Relaxed structures: C2/m CuAl(001) on I-42m Cu2CdGeTe4(001)

3 cells of CuAl(001) on 2 of Cu2CdGeTe4(001), with [1-30] along [110]; the film is strained by +3.1% and +1.0% in the plane and −1.5% along its normal. The learned potential PET-MAD placed the film on the substrate, for up to three pairs of terminations. DFT then relaxed up to 6 Å on each side of the interface, with the rest of the substrate held and the rest of the film rigid, and the same atoms of each slab alone.

The interface (45 Al, 8 Cd, 61 Cu, 8 Ge and 32 Te atoms), relaxed in r2SCAN+rVV10:
154
Lattice="6.1527 6.1527 0 -6.1527 6.1527 0 0 0 51.84" pbc="T T F"
Te -1.225 1.585 6.697
Te 1.264 4.595 6.699
Cu -3.073 6.184 6.657
Cu 3.08 6.184 6.657
Te -1.225 7.737 6.697
Te 1.264 10.747 6.699
Cd -3.078 9.22 8.272
Cd 3.074 9.22 8.272
Ge -0.003 6.15 8.388
Ge 6.15 6.15 8.388
Te -1.479 4.692 9.996
Te 4.674 4.692 9.996
Te -4.682 7.609 9.998
Te 1.471 7.609 9.998
Cu 0 3.076 11.33
Cu -3.076 6.153 11.33
Cu 3.076 6.153 11.33
Cu 0 9.229 11.33
Te -1.626 1.626 12.671
Te -4.527 4.527 12.671
Te 1.626 4.527 12.671
Te -1.626 7.779 12.671
Cd 0 0 14.315
Ge -3.076 3.076 14.315
Ge 3.076 3.076 14.315
Cd 0 6.153 14.315
Te 1.626 1.626 15.959
Te -1.626 4.527 15.959
Te 4.527 4.527 15.959
Te 1.626 7.779 15.959
Cu 0 3.076 17.299
Cu -3.076 6.153 17.299
Cu 3.076 6.153 17.299
Cu 0 9.229 17.299
Te -1.45 1.45 18.64
Te -4.702 4.702 18.64
Te 1.45 4.702 18.64
Te -1.45 7.603 18.64
Ge 0 0 20.284
Cd -3.076 3.076 20.284
Cd 3.076 3.076 20.284
Ge 0 6.153 20.284
Te 1.45 1.45 21.927
Te -1.45 4.702 21.927
Te 4.702 4.702 21.927
Te 1.45 7.603 21.927
Cu 0 3.076 23.268
Cu -3.076 6.153 23.268
Cu 3.076 6.153 23.268
Cu 0 9.229 23.268
Te -1.607 1.625 24.636
Te 1.729 4.41 24.615
Te -1.614 7.788 24.586
Te 1.534 10.741 24.613
Cd 0.097 6.122 26.044
Ge -3.11 3.141 26.212
Ge -3.624 8.514 26.226
Cd 5.722 5.761 26.3
Te -1.911 4.979 27.691
Te -2.141 10.133 27.854
Te 1.908 7.635 27.963
Te 0.256 1.202 28.648
Cu -0.029 9.023 28.913
Cu -0.857 3.302 29.498
Cu 2.397 5.018 29.921
Cu 4.012 7.186 30.059
Cu 2.222 9.118 30.129
Cu -2.266 5.071 30.202
Cu -3.87 7.07 30.217
Cu -2.158 9.088 30.215
Al 0.058 5.086 31.142
Al -0.106 0.881 31.418
Al 1.918 3.05 31.373
Al 2.031 6.977 31.447
Al -0.038 9.119 31.364
Al -4.251 4.972 31.458
Al -2.049 3.018 31.744
Al 4.093 5.029 31.733
Al -1.96 7.051 31.685
Cu 0.127 2.937 32.987
Cu 0.144 7.03 32.981
Cu -4.35 7.069 32.998
Cu 1.794 9.071 33.033
Cu 0.081 11.165 32.998
Cu 1.764 4.987 33.083
Al -0.639 4.994 34.23
Al -0.658 0.9 34.316
Al 2.555 2.936 34.318
Cu -2.116 2.953 34.293
Al -3.612 4.995 34.283
Cu 4.034 4.987 34.32
Cu -2.116 7.041 34.273
Al 2.576 7.035 34.302
Al -0.637 9.091 34.255
Cu 0.152 2.952 35.567
Cu 1.829 4.98 35.646
Cu -4.324 7.031 35.646
Cu 0.153 7.054 35.567
Cu 1.829 9.082 35.646
Cu 0.152 11.155 35.567
Al -2.173 2.961 36.853
Al 3.98 5.012 36.853
Al -2.173 7.063 36.853
Al -0.104 0.892 37.074
Al -0.104 4.994 37.074
Al -0.104 9.096 37.074
Al 1.959 2.921 37.292
Al -4.193 4.972 37.292
Al 1.959 7.023 37.292
Cu -2.041 5.005 38.5
Cu 4.111 7.055 38.5
Cu -2.041 9.106 38.5
Cu -0.365 2.933 38.576
Cu -0.365 7.035 38.576
Cu -0.365 11.136 38.576
Al -2.78 2.943 39.8
Cu 1.904 2.94 39.836
Cu -4.249 4.991 39.836
Al 3.372 4.994 39.8
Al -2.78 7.045 39.8
Cu 1.904 7.042 39.836
Al 0.44 0.89 39.871
Al 0.44 4.992 39.871
Al 0.44 9.094 39.871
Cu -1.973 4.992 41.097
Cu 4.18 7.043 41.097
Cu -1.973 9.094 41.097
Cu -0.311 2.942 41.151
Cu -0.311 7.044 41.151
Cu -0.311 11.146 41.151
Al 1.874 2.938 42.321
Al -4.279 4.989 42.321
Al 1.874 7.04 42.321
Al -2.266 2.941 42.57
Al 3.887 4.992 42.57
Al -2.266 7.043 42.57
Al -0.171 0.891 42.805
Al -0.171 4.993 42.805
Al -0.171 9.094 42.805
Cu 2.009 4.991 44.099
Cu -4.144 7.042 44.099
Cu 2.009 9.092 44.099
Cu -2.571 4.993 44.158
Cu 3.581 7.043 44.158
Cu -2.571 9.094 44.158
Al 1.083 2.942 45.075
Al 1.083 7.043 45.075
Al 1.083 11.145 45.075
Cu -0.298 0.892 45.249
Cu -0.298 4.994 45.249
Cu -0.298 9.096 45.249
Al -1.699 2.942 45.27
Al 4.454 4.993 45.27
Al -1.699 7.044 45.27

The strained slab of C2/m CuAl(001) alone (45 Al and 45 Cu atoms), relaxed in r2SCAN+rVV10:
90
Lattice="6.1527 6.1527 0 -6.1527 6.1527 0 0 0 28" pbc="T T F"
Cu -2.276 5.006 6.539
Cu 2.314 5.006 6.485
Cu -3.839 7.057 6.485
Cu 3.877 7.057 6.539
Cu -2.276 9.108 6.539
Cu 2.314 9.108 6.485
Al -0.044 0.905 7.485
Al 1.729 2.955 7.525
Al -4.423 5.006 7.525
Al -0.044 5.007 7.485
Al 1.729 7.057 7.525
Al -0.044 9.108 7.485
Al -1.919 2.956 7.893
Al 4.234 5.006 7.893
Al -1.919 7.057 7.893
Cu 1.783 5.005 9.242
Cu -4.37 7.056 9.242
Cu 1.783 9.107 9.242
Cu 0.116 2.957 9.261
Cu 0.116 7.059 9.261
Cu 0.116 11.16 9.261
Al -0.652 0.908 10.458
Cu -2.136 2.956 10.501
Al 2.541 2.953 10.483
Al -3.612 5.004 10.483
Al -0.652 5.01 10.458
Cu 4.016 5.007 10.501
Cu -2.136 7.058 10.501
Al 2.541 7.055 10.483
Al -0.652 9.112 10.458
Cu 0.143 2.968 11.777
Cu 0.143 7.069 11.777
Cu 0.143 11.171 11.777
Cu 1.819 4.996 11.856
Cu -4.333 7.046 11.856
Cu 1.819 9.097 11.856
Al -2.182 2.977 13.063
Al 3.971 5.028 13.063
Al -2.182 7.079 13.063
Al -0.114 0.908 13.284
Al -0.114 5.01 13.284
Al -0.114 9.112 13.284
Al 1.95 2.937 13.502
Al -4.203 4.988 13.502
Al 1.95 7.039 13.502
Cu -2.051 5.02 14.71
Cu 4.102 7.071 14.71
Cu -2.051 9.122 14.71
Cu -0.375 2.949 14.786
Cu -0.375 7.051 14.786
Cu -0.375 11.152 14.786
Al -2.79 2.959 16.011
Cu 1.894 2.956 16.047
Cu -4.259 5.007 16.047
Al 3.362 5.01 16.011
Al -2.79 7.06 16.011
Cu 1.894 7.058 16.047
Al 0.431 0.906 16.081
Al 0.431 5.008 16.081
Al 0.431 9.11 16.081
Cu -1.982 5.008 17.307
Cu 4.17 7.059 17.307
Cu -1.983 9.11 17.307
Cu -0.321 2.958 17.361
Cu -0.321 7.06 17.361
Cu -0.32 11.161 17.361
Al 1.865 2.954 18.531
Al -4.288 5.005 18.531
Al 1.865 7.056 18.531
Al -2.275 2.957 18.78
Al 3.877 5.008 18.78
Al -2.275 7.059 18.78
Al -0.181 0.906 19.015
Al -0.181 5.008 19.015
Al -0.181 9.11 19.015
Cu 1.999 5.006 20.309
Cu -4.153 7.057 20.309
Cu 1.999 9.108 20.309
Cu -2.581 5.008 20.369
Cu 3.572 7.059 20.369
Cu -2.581 9.11 20.369
Al 1.073 2.957 21.285
Al 1.073 7.059 21.285
Al 1.073 11.161 21.285
Cu -0.307 0.908 21.459
Al -1.709 2.958 21.48
Cu -0.307 5.01 21.459
Al 4.444 5.009 21.48
Al -1.709 7.06 21.48
Cu -0.307 9.111 21.459

The interface (45 Al, 8 Cd, 61 Cu, 8 Ge and 32 Te atoms), relaxed in r2SCAN+rVV10:
154
Lattice="6.1527 6.1527 0 -6.1527 6.1527 0 0 0 51.84" pbc="T T F"
Te -1.225 1.585 6.714
Te 1.264 4.595 6.716
Cu -3.073 6.184 6.674
Cu 3.08 6.184 6.674
Te -1.225 7.737 6.714
Te 1.264 10.747 6.716
Cd -3.078 9.22 8.289
Cd 3.074 9.22 8.289
Ge -0.003 6.15 8.405
Ge 6.15 6.15 8.405
Te -1.479 4.692 10.013
Te 4.674 4.692 10.013
Te -4.682 7.609 10.015
Te 1.471 7.609 10.015
Cu 0 3.076 11.347
Cu -3.076 6.153 11.347
Cu 3.076 6.153 11.347
Cu 0 9.229 11.347
Te -1.626 1.626 12.688
Te -4.527 4.527 12.688
Te 1.626 4.527 12.688
Te -1.626 7.779 12.688
Cd 0 0 14.332
Ge -3.076 3.076 14.332
Ge 3.076 3.076 14.332
Cd 0 6.153 14.332
Te 1.626 1.626 15.976
Te -1.626 4.527 15.976
Te 4.527 4.527 15.976
Te 1.626 7.779 15.976
Cu 0 3.076 17.316
Cu -3.076 6.153 17.316
Cu 3.076 6.153 17.316
Cu 0 9.229 17.316
Te -1.45 1.45 18.657
Te -4.702 4.702 18.657
Te 1.45 4.702 18.657
Te -1.45 7.603 18.657
Ge 0 0 20.3
Cd -3.076 3.076 20.3
Cd 3.076 3.076 20.3
Ge 0 6.153 20.3
Te 1.45 1.45 21.945
Te -1.45 4.702 21.945
Te 4.702 4.702 21.945
Te 1.45 7.603 21.945
Cu 0 3.076 23.285
Cu -3.076 6.153 23.285
Cu 3.076 6.153 23.285
Cu 0 9.229 23.285
Te -1.656 1.669 24.631
Te -4.503 4.509 24.599
Te 1.616 4.543 24.621
Te -1.604 7.75 24.616
Cd -0.152 12.15 26.11
Ge -3.18 9.112 26.244
Cd 0.058 6.2 26.3
Ge -3.078 3.114 26.406
Te 1.399 1.511 27.84
Te -1.695 10.483 27.881
Te -1.522 4.7 28.069
Te 1.76 7.641 28.375
Cu -0.157 2.996 29.398
Cu -0.297 8.861 29.356
Cu -2.73 5.691 30.097
Cu 3.565 3.693 30.201
Cu 3.624 7.748 30.178
Cu -4.118 7.803 30.242
Cu 1.992 9.74 30.232
Cu 2.085 5.742 30.28
Al -1.796 3.638 31.307
Al -4.991 5.685 31.294
Al -1.785 7.757 31.261
Cu -0.298 1.593 31.42
Al 1.256 3.679 31.406
Cu -0.314 5.676 31.392
Al 4.42 5.715 31.379
Al 1.066 7.747 31.44
Cu -0.31 9.848 31.555
Cu -2.542 5.696 32.607
Cu 3.611 3.65 32.714
Cu -4.251 7.736 32.727
Cu 3.575 7.75 32.68
Cu 1.91 9.788 32.733
Cu 1.883 5.715 32.763
Al -0.262 1.586 33.939
Al -0.254 5.686 33.95
Al -0.222 9.803 34.007
Al -2.273 7.729 34.133
Al -2.295 3.636 34.157
Al 3.841 5.698 34.185
Al 1.763 3.656 34.383
Al -4.368 5.692 34.364
Al 1.78 7.736 34.424
Cu -0.376 3.65 35.628
Cu -0.376 7.751 35.628
Cu -0.376 11.853 35.628
Cu -2.052 5.68 35.704
Cu 4.1 7.731 35.704
Cu -2.052 9.782 35.704
Al 0.363 1.588 36.928
Al 0.363 5.69 36.928
Al 0.363 9.792 36.928
Al -2.858 3.638 36.999
Cu 1.832 3.636 36.964
Cu -4.321 5.687 36.964
Al 3.295 5.688 36.999
Al -2.858 7.739 36.999
Cu 1.831 7.738 36.964
Cu -0.442 3.648 38.221
Cu -0.442 7.75 38.221
Cu -0.442 11.851 38.221
Cu -2.118 5.676 38.3
Cu 4.034 7.727 38.3
Cu -2.118 9.778 38.3
Al 1.883 3.657 39.507
Al -4.269 5.708 39.507
Al 1.883 7.759 39.507
Al -0.185 1.589 39.727
Al -0.185 5.69 39.727
Al -0.185 9.792 39.727
Al -2.248 3.618 39.946
Al 3.904 5.669 39.946
Al -2.248 7.719 39.946
Cu 0.082 3.641 41.186
Cu 1.748 5.697 41.154
Cu -4.404 7.747 41.154
Cu 0.082 7.742 41.186
Cu 1.748 9.798 41.154
Cu 0.082 11.844 41.186
Cu -2.167 3.643 42.441
Al 2.509 3.644 42.434
Al -3.644 5.695 42.434
Cu 3.986 5.693 42.441
Cu -2.167 7.744 42.441
Al 2.509 7.746 42.434
Al -0.7 1.592 42.488
Al -0.699 5.694 42.488
Al -0.7 9.796 42.488
Cu 0.062 3.644 43.811
Cu 1.731 5.694 43.761
Cu -4.421 7.745 43.761
Cu 0.062 7.746 43.811
Cu 1.731 9.796 43.761
Cu 0.062 11.848 43.811
Al -2.185 3.643 44.991
Al 3.968 5.694 44.991
Al -2.185 7.744 44.991
Al -0.279 1.593 45.295
Al 2.095 3.643 45.272
Al -4.057 5.694 45.272
Al -0.279 5.695 45.295
Al 2.095 7.745 45.272
Al -0.279 9.797 45.295

The strained slab of C2/m CuAl(001) alone (45 Al and 45 Cu atoms), relaxed in r2SCAN+rVV10:
90
Lattice="6.1527 6.1527 0 -6.1527 6.1527 0 0 0 28" pbc="T T F"
Cu 3.468 3.664 6.455
Cu -2.684 5.715 6.455
Cu 2.123 5.715 6.478
Cu -4.03 7.766 6.478
Cu 3.469 7.766 6.455
Cu 2.123 9.817 6.478
Al -1.701 3.664 7.424
Al 4.452 5.715 7.424
Al -1.701 7.766 7.424
Al 1.166 3.664 7.467
Al -4.987 5.715 7.467
Al 1.166 7.766 7.467
Cu -0.284 1.613 7.613
Cu -0.283 5.715 7.613
Cu -0.284 9.817 7.613
Cu 3.653 3.663 8.921
Cu -2.5 5.714 8.921
Cu 1.914 5.716 8.95
Cu -4.239 7.766 8.95
Cu 3.653 7.765 8.921
Cu 1.914 9.817 8.95
Al -0.211 1.618 10.145
Al -0.211 5.72 10.145
Al -0.211 9.822 10.145
Al -2.257 3.662 10.324
Al 3.896 5.713 10.324
Al -2.257 7.764 10.324
Al 1.786 3.665 10.554
Al -4.367 5.716 10.554
Al 1.786 7.767 10.554
Cu -0.347 3.677 11.8
Cu -0.347 7.779 11.8
Cu -0.347 11.881 11.8
Cu -2.023 5.707 11.876
Cu 4.129 7.758 11.876
Cu -2.023 9.809 11.876
Al 0.392 1.615 13.1
Cu 1.861 3.664 13.136
Cu -4.292 5.715 13.136
Al 0.392 5.717 13.1
Cu 1.86 7.766 13.136
Al 0.392 9.819 13.1
Al -2.829 3.665 13.171
Al 3.324 5.716 13.171
Al -2.829 7.767 13.171
Cu -0.413 3.675 14.392
Cu -0.413 7.777 14.392
Cu -0.413 11.879 14.392
Cu -2.089 5.703 14.471
Cu 4.063 7.754 14.471
Cu -2.089 9.805 14.471
Al 1.912 3.685 15.679
Al -4.24 5.735 15.679
Al 1.912 7.786 15.679
Al -0.156 1.616 15.899
Al -0.156 5.718 15.899
Al -0.156 9.819 15.899
Al -2.219 3.645 16.118
Al 3.933 5.696 16.118
Al -2.219 7.747 16.118
Cu 1.777 5.724 17.326
Cu -4.375 7.775 17.326
Cu 1.777 9.826 17.326
Cu 0.111 3.668 17.358
Cu 0.111 7.77 17.358
Cu 0.111 11.872 17.358
Cu -2.138 3.67 18.613
Al 2.538 3.671 18.606
Al -3.615 5.722 18.606
Cu 4.015 5.721 18.613
Cu -2.138 7.772 18.613
Al 2.538 7.773 18.606
Al -0.67 1.62 18.66
Al -0.67 5.721 18.66
Al -0.67 9.823 18.66
Cu 1.76 5.721 19.933
Cu -4.392 7.772 19.933
Cu 1.76 9.823 19.933
Cu 0.091 3.672 19.983
Cu 0.091 7.774 19.983
Cu 0.091 11.875 19.983
Al -2.156 3.67 21.163
Al 3.997 5.721 21.163
Al -2.156 7.772 21.163
Al 2.124 3.671 21.444
Al -4.028 5.722 21.444
Al 2.125 7.772 21.444
Al -0.25 1.621 21.467
Al -0.25 5.723 21.467
Al -0.25 9.824 21.467

The interface (45 Al, 8 Cd, 61 Cu, 8 Ge and 32 Te atoms), relaxed in r2SCAN+rVV10:
154
Lattice="6.1527 6.1527 0 -6.1527 6.1527 0 0 0 53.76" pbc="T T F"
Cu -3.073 6.184 7.431
Cu 3.08 6.184 7.431
Te -1.225 1.585 7.472
Te 1.264 4.595 7.473
Te -1.225 7.737 7.472
Te 1.264 10.747 7.473
Cd -3.078 9.22 9.047
Cd 3.074 9.22 9.047
Ge -0.003 6.15 9.163
Ge 6.15 6.15 9.163
Te -1.479 4.692 10.77
Te 4.674 4.692 10.77
Te -4.682 7.609 10.772
Te 1.471 7.609 10.772
Cu 0 3.076 12.105
Cu -3.076 6.153 12.105
Cu 3.076 6.153 12.105
Cu 0 9.229 12.105
Te -1.626 1.626 13.445
Te -4.527 4.527 13.445
Te 1.626 4.527 13.445
Te -1.626 7.779 13.445
Cd 0 0 15.089
Ge -3.076 3.076 15.089
Ge 3.076 3.076 15.089
Cd 0 6.153 15.089
Te 1.626 1.626 16.733
Te -1.626 4.527 16.733
Te 4.527 4.527 16.733
Te 1.626 7.779 16.733
Cu 0 3.076 18.074
Cu -3.076 6.153 18.074
Cu 3.076 6.153 18.074
Cu 0 9.229 18.074
Te -1.45 1.45 19.414
Te -4.702 4.702 19.414
Te 1.45 4.702 19.414
Te -1.45 7.603 19.414
Ge 0 0 21.058
Cd -3.076 3.076 21.058
Cd 3.076 3.076 21.058
Ge 0 6.153 21.058
Te 1.45 1.45 22.702
Te -1.45 4.702 22.702
Te 4.702 4.702 22.702
Te 1.45 7.603 22.702
Cu 0 3.076 24.043
Cu -3.076 6.153 24.043
Cu 3.076 6.153 24.043
Cu 0 9.229 24.043
Te 1.599 4.535 25.336
Te -1.514 1.537 25.379
Te -4.52 4.542 25.425
Te -1.732 7.881 25.389
Cd 0.077 6.348 26.812
Ge -2.902 3.107 26.957
Ge 3.268 3.455 27.12
Cd -5.974 6.267 27.208
Te -1.462 4.669 28.572
Te 2.066 7.54 28.56
Te -4.348 7.933 28.851
Te -1.006 10.716 29.278
Cu 0.596 3.836 30.022
Cu 0.477 8.69 30.213
Al 2.663 4.723 31.336
Al -1.494 4.758 31.304
Cu 0.599 6.183 31.323
Al 2.666 7.657 31.317
Al 0.625 1.556 31.397
Cu 4.716 6.183 31.416
Cu -3.497 6.269 31.454
Al -1.45 7.652 31.511
Al 0.657 10.979 31.459
Cu -1.46 2.295 32.542
Cu -3.481 3.918 32.509
Cu 0.586 3.935 32.547
Cu 0.628 8.43 32.663
Cu -3.469 8.456 32.695
Cu -1.455 10.126 32.722
Al 0.612 6.251 33.841
Al -3.496 6.293 33.916
Al 4.739 6.306 33.884
Al -1.448 4.172 34.105
Al 2.624 4.212 34.133
Al 0.627 10.343 34.147
Al 2.656 8.305 34.33
Al 0.633 2.172 34.353
Al -1.435 8.299 34.391
Cu -3.487 4.47 35.628
Cu 0.595 4.488 35.645
Cu -1.439 6.12 35.561
Cu -5.542 6.157 35.556
Cu 2.659 6.154 35.553
Cu -1.443 10.637 35.613
Cu 0.609 2.201 36.901
Al -1.443 3.664 36.935
Al 2.659 3.664 36.935
Al -3.496 6.885 36.865
Al 0.606 6.885 36.865
Al 4.708 6.885 36.865
Cu -1.442 8.354 36.901
Cu 2.66 8.354 36.901
Al 0.608 9.817 36.935
Cu -3.482 4.404 38.236
Cu 0.62 4.404 38.236
Cu -5.556 6.08 38.157
Cu -1.454 6.08 38.157
Cu 2.648 6.08 38.157
Cu -1.431 10.556 38.236
Al 0.588 2.253 39.443
Al -1.463 8.405 39.443
Al 2.639 8.405 39.443
Al -3.496 6.337 39.663
Al 0.606 6.337 39.663
Al 4.707 6.337 39.663
Al -1.423 4.274 39.882
Al 2.678 4.274 39.882
Al 0.627 10.426 39.882
Cu -1.456 2.121 41.09
Cu -3.506 8.274 41.09
Cu 0.595 8.274 41.09
Cu -5.537 6.598 41.166
Cu -1.435 6.598 41.166
Cu 2.667 6.598 41.166
Al 0.602 2.874 42.408
Cu -1.445 4.333 42.415
Cu 2.657 4.333 42.415
Al -1.448 9.027 42.408
Al 2.653 9.027 42.408
Cu 0.606 10.486 42.415
Al -3.495 5.783 42.471
Al 0.607 5.783 42.471
Al 4.709 5.783 42.471
Cu -1.445 2.088 43.653
Cu -5.548 6.595 43.656
Cu -1.446 6.595 43.656
Cu 2.656 6.595 43.656
Cu -3.496 8.241 43.653
Cu 0.606 8.241 43.653
Al -1.443 4.51 44.958
Al 2.659 4.51 44.958
Al 0.608 10.662 44.958
Al 0.605 2.109 45.331
Al -1.446 8.262 45.331
Al 2.656 8.262 45.331
Al -3.496 6.427 45.392
Al 0.606 6.427 45.392
Al 4.707 6.427 45.392
Cu -3.495 4.223 46.347
Cu 0.607 4.223 46.347
Cu -1.444 10.375 46.347
Cu -1.445 2.609 46.425
Cu -3.496 8.762 46.425
Cu 0.606 8.762 46.425

The strained slab of C2/m CuAl(001) alone (45 Al and 45 Cu atoms), relaxed in r2SCAN+rVV10:
90
Lattice="6.1527 6.1527 0 -6.1527 6.1527 0 0 0 28" pbc="T T F"
Al -1.423 4.791 6.479
Al 2.679 4.791 6.479
Cu -3.473 6.193 6.489
Cu 0.628 6.193 6.489
Cu 4.73 6.193 6.488
Al 0.628 10.943 6.479
Al 0.628 1.435 6.639
Al -1.423 7.587 6.639
Al 2.679 7.587 6.639
Cu -1.423 2.319 7.649
Cu -3.473 3.927 7.562
Cu 0.628 3.927 7.562
Cu -3.474 8.472 7.649
Cu 0.628 8.472 7.649
Cu -1.423 10.08 7.563
Al -3.473 6.315 8.946
Al 0.629 6.315 8.946
Al 4.731 6.315 8.946
Al -1.423 4.219 9.176
Al 2.679 4.219 9.177
Al 0.628 10.372 9.177
Al 0.628 2.209 9.429
Al -1.423 8.362 9.429
Al 2.679 8.362 9.429
Cu -5.524 6.174 10.626
Cu -1.422 6.174 10.626
Cu 2.679 6.174 10.626
Cu -3.474 4.516 10.677
Cu 0.628 4.516 10.677
Cu -1.423 10.668 10.677
Al -3.474 6.918 11.918
Al 0.628 6.918 11.918
Al 4.729 6.918 11.918
Cu 0.63 2.234 11.954
Al -1.422 3.698 11.989
Al 2.68 3.698 11.989
Cu -1.421 8.387 11.954
Cu 2.681 8.387 11.954
Al 0.629 9.85 11.989
Cu -5.534 6.114 13.21
Cu -1.432 6.114 13.21
Cu 2.67 6.114 13.21
Cu -3.46 4.437 13.289
Cu 0.642 4.437 13.289
Cu -1.409 10.59 13.289
Al 0.61 2.286 14.497
Al -1.441 8.439 14.497
Al 2.66 8.439 14.497
Al -3.475 6.37 14.717
Al 0.627 6.37 14.717
Al 4.729 6.37 14.717
Al -1.402 4.307 14.936
Al 2.7 4.307 14.936
Al 0.649 10.46 14.936
Cu -1.434 2.155 16.143
Cu -3.485 8.307 16.143
Cu 0.617 8.307 16.143
Cu -5.515 6.631 16.22
Cu -1.413 6.631 16.22
Cu 2.689 6.631 16.22
Al 0.624 2.907 17.461
Cu -1.424 4.367 17.468
Cu 2.678 4.367 17.468
Al -3.473 5.817 17.524
Al 0.629 5.817 17.524
Al 4.73 5.817 17.524
Al -1.427 9.06 17.461
Al 2.675 9.06 17.461
Cu 0.627 10.52 17.468
Cu -1.423 2.121 18.707
Cu -5.526 6.628 18.71
Cu -1.424 6.628 18.71
Cu 2.677 6.628 18.71
Cu -3.474 8.274 18.707
Cu 0.627 8.274 18.707
Al -1.422 4.543 20.012
Al 2.68 4.543 20.012
Al 0.629 10.696 20.012
Al 0.626 2.142 20.385
Al -3.475 6.46 20.446
Al 0.627 6.46 20.446
Al 4.729 6.46 20.446
Al -1.424 8.295 20.385
Al 2.677 8.295 20.385
Cu -3.473 4.256 21.4
Cu 0.629 4.256 21.4
Cu -1.422 10.409 21.4
Cu -1.424 2.643 21.479
Cu -3.475 8.795 21.479
Cu 0.627 8.795 21.479
